Relaxed structures: Pca21 HfO2(100) on I-42d CuBS2(101)

2 cells of HfO2(100) on 2 of CuBS2(101), with [010] along [010]; the film is strained by +2.2% and −0.8% in the plane and −0.1% along its normal. The learned potential PET-MAD placed the film on the substrate, for up to three pairs of terminations. DFT then relaxed up to 6 Å on each side of the interface, with the rest of the substrate held and the rest of the film rigid, and the same atoms of each slab alone.

The interface (20 B, 20 Cu, 28 Hf, 56 O and 40 S atoms), relaxed in r2SCAN+rVV10:
164
Lattice="4.9743 0 0 0 10.2938 0 0 0 53.76" pbc="T T F"
S 1.211 3.147 6.864
S 3.699 8.294 6.864
S 3.466 1.064 7.494
S 0.979 6.211 7.494
B 0.268 4.503 7.681
B 2.755 9.65 7.681
B 2.464 2.561 8.169
B 4.951 7.708 8.169
S 3.653 4.152 8.512
S 1.166 9.299 8.512
Cu 4.912 0.728 9.239
Cu 2.424 5.875 9.239
S 1.515 2.241 9.827
S 4.003 7.388 9.827
Cu 0.007 3.855 10.321
Cu 2.494 9.002 10.321
S 3.728 0.425 11.134
S 1.241 5.572 11.134
B 2.484 1.873 11.453
B 4.971 7.02 11.453
S 3.468 3.468 11.988
S 0.981 8.615 11.988
B 2.487 5.055 12.533
B 0 10.202 12.533
S 1.244 1.368 12.847
S 3.731 6.515 12.847
Cu 0 3.083 13.622
Cu 2.487 8.229 13.622
S 1.507 4.67 14.166
S 3.994 9.817 14.166
Cu 2.487 1.11 14.71
Cu 0 6.257 14.71
S 3.731 2.824 15.485
S 1.244 7.971 15.485
B 2.487 4.284 15.799
B 0 9.431 15.799
S 0.981 0.725 16.343
S 3.468 5.872 16.343
B 0 2.312 16.888
B 2.487 7.459 16.888
S 1.244 3.772 17.202
S 3.731 8.919 17.202
Cu 2.487 0.339 17.977
Cu 0 5.486 17.977
S 3.994 1.927 18.521
S 1.507 7.073 18.521
Cu 2.487 3.514 19.065
Cu 0 8.661 19.065
S 1.244 0.081 19.84
S 3.731 5.228 19.84
B 0 1.541 20.154
B 2.487 6.688 20.154
S 0.981 3.128 20.698
S 3.468 8.275 20.698
B 0 4.716 21.243
B 2.487 9.863 21.243
S 3.731 1.029 21.557
S 1.244 6.176 21.557
Cu 2.487 2.743 22.332
Cu 0 7.89 22.332
S 3.998 4.329 22.885
S 1.502 9.488 22.865
Cu 2.456 5.881 23.437
Cu 4.914 0.741 23.456
S 1.232 2.459 24.149
S 3.714 7.605 24.168
B 4.971 3.902 24.522
B 2.474 9.082 24.487
S 3.46 0.332 25.135
S 0.989 5.494 25.096
B 2.402 1.932 25.597
B 4.972 7.129 25.571
S 1.18 8.622 25.842
S 3.7 3.414 25.93
Cu 2.729 5.387 26.487
Cu 4.547 10.133 27.009
S 1.326 1.459 27.08
S 4.294 6.801 27.322
Cu 2.515 8.032 27.406
Cu 0.343 3.331 27.619
O 0.273 4.608 29.032
O 4.876 10.129 28.972
O 2.645 2.664 29.302
O 2.202 7.899 29.332
Hf 1.265 1.258 29.694
Hf 1.133 6.251 29.858
Hf 3.719 8.978 30.16
Hf 3.841 3.791 30.278
O 2.772 5.499 30.693
O 2.618 0.304 30.764
O 4.957 7.494 30.948
O 0.212 2.365 31.079
O 0.179 5.056 31.588
O 4.962 10.049 31.605
O 2.844 3 32.013
O 2.71 8.079 31.956
Hf 3.831 1.193 32.503
Hf 3.806 6.38 32.486
Hf 1.212 3.802 32.877
Hf 1.195 8.991 32.862
O 2.177 0.458 33.401
O 2.198 5.582 33.406
O 4.825 2.482 33.838
O 4.822 7.647 33.808
O 4.821 5.074 34.146
O 4.803 10.243 34.157
O 2.174 3.046 34.611
O 2.174 8.193 34.611
Hf 1.179 1.227 35.142
Hf 1.179 6.374 35.142
Hf 3.841 3.801 35.49
Hf 3.841 8.948 35.49
O 2.85 0.48 36.02
O 2.85 5.627 36.02
O 0.219 2.504 36.529
O 0.219 7.651 36.529
O 0.219 5.079 36.712
O 0.219 10.225 36.712
O 2.851 3.052 37.221
O 2.851 8.199 37.221
Hf 3.841 1.227 37.751
Hf 3.841 6.374 37.751
Hf 1.18 3.8 38.099
Hf 1.18 8.947 38.099
O 2.172 0.475 38.63
O 2.172 5.622 38.63
O 4.803 2.503 39.139
O 4.803 7.65 39.139
O 4.802 5.075 39.319
O 4.802 10.222 39.319
O 2.174 3.046 39.828
O 2.174 8.193 39.828
Hf 1.179 1.227 40.359
Hf 1.179 6.374 40.359
Hf 3.841 3.801 40.708
Hf 3.841 8.948 40.708
O 2.85 0.48 41.238
O 2.85 5.627 41.238
O 0.205 2.514 41.695
O 0.205 7.661 41.695
O 0.2 5.077 42.03
O 0.2 10.224 42.03
O 2.821 3.004 42.426
O 2.821 8.151 42.426
Hf 3.821 1.256 42.997
Hf 3.821 6.402 42.997
Hf 1.209 3.794 43.337
Hf 1.209 8.941 43.337
O 2.303 0.328 43.931
O 2.303 5.474 43.931
O 4.91 2.467 44.252
O 4.91 7.614 44.252
O 4.933 5.024 44.82
O 4.933 10.171 44.82
O 2.318 2.826 45.047
O 2.318 7.973 45.047
Hf 1.243 1.254 45.727
Hf 1.243 6.401 45.727
Hf 3.808 3.762 45.921
Hf 3.808 8.909 45.921
O 2.547 0.037 46.656
O 2.547 5.183 46.656
O 0.013 2.45 46.838
O 0.013 7.597 46.838

The strained slab of Pca21 HfO2(100) alone (28 Hf and 56 O atoms), relaxed in r2SCAN+rVV10:
84
Lattice="4.9743 0 0 0 10.2938 0 0 0 32" pbc="T T F"
O 0.076 5.048 7.096
O 0.076 10.194 7.096
O 2.513 2.647 7.296
O 2.513 7.793 7.296
Hf 1.245 1.212 8.014
Hf 1.244 6.359 8.014
Hf 3.814 3.861 8.206
Hf 3.814 9.008 8.206
O 2.747 0.296 8.888
O 2.747 5.443 8.888
O 0.135 2.493 9.114
O 0.136 7.639 9.114
O 0.165 5.092 9.674
O 0.166 10.239 9.674
O 2.777 2.963 10.012
O 2.778 8.11 10.012
Hf 3.853 1.261 10.591
Hf 3.853 6.408 10.591
Hf 1.242 3.87 10.929
Hf 1.242 9.017 10.929
O 2.233 0.483 11.5
O 2.233 5.63 11.5
O 4.864 2.55 11.897
O 4.864 7.697 11.897
O 4.848 5.138 12.228
O 4.848 10.285 12.228
O 2.215 3.097 12.686
O 2.215 8.244 12.686
Hf 1.22 1.278 13.217
Hf 1.22 6.425 13.217
Hf 3.882 3.852 13.565
Hf 3.882 8.999 13.565
O 2.892 0.531 14.095
O 2.892 5.678 14.095
O 0.26 2.555 14.604
O 0.26 7.702 14.604
O 0.26 5.129 14.787
O 0.26 10.276 14.787
O 2.892 3.103 15.297
O 2.892 8.25 15.297
Hf 3.882 1.278 15.826
Hf 3.882 6.425 15.826
Hf 1.221 3.851 16.174
Hf 1.221 8.998 16.174
O 2.213 0.526 16.705
O 2.213 5.673 16.705
O 4.844 2.554 17.214
O 4.844 7.701 17.214
O 4.843 5.126 17.394
O 4.843 10.273 17.394
O 2.215 3.097 17.904
O 2.215 8.244 17.904
Hf 1.22 1.278 18.435
Hf 1.22 6.425 18.435
Hf 3.882 3.852 18.783
Hf 3.882 8.999 18.783
O 2.892 0.531 19.313
O 2.892 5.678 19.313
O 0.246 2.565 19.77
O 0.246 7.712 19.77
O 0.24 5.128 20.105
O 0.24 10.274 20.105
O 2.862 3.054 20.501
O 2.862 8.201 20.501
Hf 3.862 1.306 21.073
Hf 3.862 6.453 21.073
Hf 1.25 3.845 21.412
Hf 1.25 8.992 21.412
O 2.344 0.378 22.006
O 2.344 5.525 22.006
O 4.95 2.517 22.327
O 4.95 7.664 22.327
O 4.974 5.074 22.895
O 4.974 10.221 22.895
O 2.359 2.877 23.122
O 2.359 8.024 23.122
Hf 1.284 1.305 23.803
Hf 1.284 6.452 23.803
Hf 3.849 3.813 23.997
Hf 3.849 8.96 23.997
O 2.588 0.087 24.731
O 2.588 5.234 24.731
O 0.054 2.501 24.913
O 0.054 7.647 24.913

The interface (20 B, 20 Cu, 28 Hf, 56 O and 40 S atoms), relaxed in r2SCAN+rVV10:
164
Lattice="4.9743 0 0 0 10.2938 0 0 0 53.76" pbc="T T F"
S 4.327 5.088 6.811
S 1.839 10.235 6.811
Cu 2.574 3.954 6.962
Cu 0.087 9.101 6.962
Cu 0.241 1.209 7.783
Cu 2.728 6.356 7.783
S 1.191 3.138 8.332
S 3.678 8.284 8.332
B 4.929 4.648 8.577
B 2.442 9.795 8.577
S 3.47 1.075 9.149
S 0.982 6.222 9.149
B 2.497 2.661 9.71
B 0.01 7.808 9.71
S 3.721 4.126 10.02
S 1.234 9.273 10.02
Cu 4.962 0.695 10.791
Cu 2.475 5.842 10.791
S 1.515 2.265 11.335
S 4.002 7.412 11.335
Cu 0 3.853 11.879
Cu 2.487 9 11.879
S 3.731 0.42 12.654
S 1.244 5.567 12.654
B 2.487 1.881 12.968
B 0 7.027 12.968
S 3.468 3.468 13.512
S 0.981 8.615 13.512
B 2.487 5.055 14.056
B 0 10.202 14.056
S 1.244 1.368 14.371
S 3.731 6.515 14.371
Cu 0 3.083 15.145
Cu 2.487 8.229 15.145
S 1.507 4.67 15.69
S 3.994 9.817 15.69
Cu 2.487 1.11 16.234
Cu 0 6.257 16.234
S 3.731 2.824 17.009
S 1.244 7.971 17.009
B 2.487 4.284 17.323
B 0 9.431 17.323
S 0.981 0.725 17.867
S 3.468 5.872 17.867
B 0 2.312 18.412
B 2.487 7.459 18.412
S 1.244 3.772 18.726
S 3.731 8.919 18.726
Cu 2.487 0.339 19.5
Cu 0 5.486 19.5
S 3.994 1.927 20.045
S 1.507 7.073 20.045
Cu 2.487 3.514 20.589
Cu 0 8.661 20.589
S 1.244 0.081 21.363
S 3.731 5.228 21.363
B 0 1.541 21.678
B 2.487 6.688 21.678
S 0.981 3.128 22.222
S 3.468 8.275 22.222
B 4.965 4.732 22.775
B 2.482 9.855 22.754
S 3.706 1.04 23.059
S 1.246 6.173 23.107
Cu 2.452 2.743 23.927
Cu 4.954 7.871 23.896
S 3.954 4.388 24.386
S 1.527 9.448 24.382
Cu 0.003 0.686 24.848
Cu 2.397 5.938 25.065
S 1.067 2.446 25.659
S 3.742 7.628 25.778
B 4.902 4.061 26.049
B 2.578 9.162 25.996
B 2.676 2.084 26.385
S 3.515 0.436 26.531
S 0.95 5.49 26.757
S 3.528 3.447 27.255
B 0.016 7.189 27.252
S 1.307 8.709 27.378
O 4.596 7.186 28.579
O 0.664 2.372 29.084
O 2.949 0.253 29.357
O 2.54 5.475 29.401
Hf 1.732 9.187 29.834
Hf 1.578 3.865 29.993
Hf 4.285 1.473 30.207
Hf 3.968 6.438 30.277
O 3.17 3.051 30.839
O 3.057 8.18 30.855
O 0.538 10.287 31.049
O 0.35 5.072 31.09
O 0.462 7.702 31.517
O 0.538 2.592 31.661
O 3.193 0.538 32.014
O 3.034 5.6 32.055
Hf 4.21 9.075 32.508
Hf 4.197 3.912 32.589
Hf 1.612 1.365 32.912
Hf 1.528 6.578 32.898
O 2.558 8.329 33.444
O 2.557 3.138 33.477
O 0.232 0.063 33.861
O 0.211 5.235 33.881
O 0.201 2.663 34.198
O 0.197 7.817 34.167
O 2.546 0.624 34.654
O 2.546 5.77 34.654
Hf 1.551 3.951 35.185
Hf 1.551 9.098 35.185
Hf 4.213 1.379 35.534
Hf 4.213 6.526 35.534
O 3.223 3.204 36.063
O 3.223 8.351 36.063
O 0.591 0.081 36.573
O 0.591 5.228 36.573
O 0.592 2.656 36.755
O 0.592 7.803 36.755
O 3.223 0.629 37.265
O 3.223 5.776 37.265
Hf 4.213 3.951 37.794
Hf 4.213 9.098 37.794
Hf 1.552 1.377 38.143
Hf 1.552 6.524 38.143
O 2.544 3.199 38.673
O 2.544 8.346 38.673
O 0.201 0.081 39.182
O 0.201 5.228 39.182
O 0.2 2.652 39.362
O 0.2 7.799 39.362
O 2.546 0.624 39.872
O 2.546 5.77 39.872
Hf 1.551 3.951 40.403
Hf 1.551 9.098 40.403
Hf 4.213 1.379 40.751
Hf 4.213 6.526 40.751
O 3.223 3.204 41.281
O 3.223 8.351 41.281
O 0.577 0.091 41.739
O 0.577 5.238 41.739
O 0.572 2.654 42.073
O 0.572 7.801 42.073
O 3.193 0.581 42.469
O 3.193 5.728 42.469
Hf 4.193 3.98 43.041
Hf 4.193 9.127 43.041
Hf 1.581 1.371 43.38
Hf 1.581 6.518 43.38
O 2.675 3.052 43.974
O 2.675 8.198 43.974
O 0.307 0.044 44.296
O 0.307 5.191 44.296
O 0.331 2.601 44.863
O 0.331 7.748 44.863
O 2.69 0.403 45.09
O 2.69 5.55 45.09
Hf 1.615 3.978 45.771
Hf 1.615 9.125 45.771
Hf 4.18 1.339 45.965
Hf 4.18 6.486 45.965
O 2.919 2.761 46.7
O 2.919 7.908 46.7
O 0.385 0.027 46.881
O 0.385 5.174 46.881
